Relaxed structures: I4/mmm In(101) on P63/mmc Hf(10-11)

4 cells of In(101) on 2 of Hf(10-11), with [010] along [1-210]; the film is strained by −0.6% and −3.8% in the plane and +3.7% along its normal. The learned potential PET-MAD placed the film on the substrate, for up to three pairs of terminations. DFT then relaxed up to 6 Å on each side of the interface, with the rest of the substrate held and the rest of the film rigid, and the same atoms of each slab alone.

The interface (Hf20In20), relaxed in r2SCAN+rVV10:
40
Lattice="3.1827 0 0 0 11.4574 0 0 0 38.4" pbc="T T F"
Hf 0.001 1.159 7.577
Hf 1.592 6.888 7.577
Hf 3.179 4.307 7.944
Hf 1.587 10.035 7.944
Hf 1.594 2.428 9.828
Hf 0.003 8.157 9.828
Hf 1.589 5.523 10.302
Hf 3.18 11.252 10.302
Hf 0 3.735 12.315
Hf 1.591 9.464 12.315
Hf 1.591 1.092 12.718
Hf 0 6.82 12.718
Hf 1.592 5.049 14.724
Hf 0 10.78 14.734
Hf 0 2.408 15.127
Hf 1.591 8.143 15.128
Hf 1.591 0.577 17.119
Hf 0 6.306 17.086
Hf 1.592 3.647 17.501
Hf 0 9.38 17.518
In 3.182 1.775 19.604
In 1.592 7.478 19.587
In 0 4.809 19.87
In 1.591 10.496 19.959
In 1.592 1.967 22.483
In 1.594 7.683 22.6
In 0 10.518 22.676
In 0.007 4.882 22.758
In 1.59 2.207 25.71
In 3.181 5.071 25.71
In 1.59 7.936 25.71
In 3.181 10.8 25.71
In 0.002 1.221 28.463
In 1.593 4.085 28.463
In 0.002 6.949 28.463
In 1.593 9.814 28.463
In 1.598 0.241 31.232
In 0.007 3.105 31.232
In 1.598 5.97 31.232
In 0.007 8.834 31.232

The strained slab of I4/mmm In(101) alone (In20), relaxed in r2SCAN+rVV10:
20
Lattice="3.1827 0 0 0 11.4574 0 0 0 25.6" pbc="T T F"
In 0.042 2.685 7.049
In 1.614 5.549 7.049
In 0.018 8.413 7.052
In 1.629 11.278 7.054
In 1.63 1.599 9.941
In 0.043 4.463 9.939
In 1.625 7.326 9.94
In 0.029 10.191 9.943
In 0.037 0.696 12.791
In 1.628 3.561 12.791
In 0.037 6.425 12.791
In 1.628 9.289 12.791
In 0.04 2.574 15.545
In 1.631 5.438 15.545
In 0.04 8.303 15.545
In 1.631 11.167 15.545
In 1.636 1.594 18.314
In 0.045 4.459 18.314
In 1.636 7.323 18.314
In 0.045 10.187 18.314
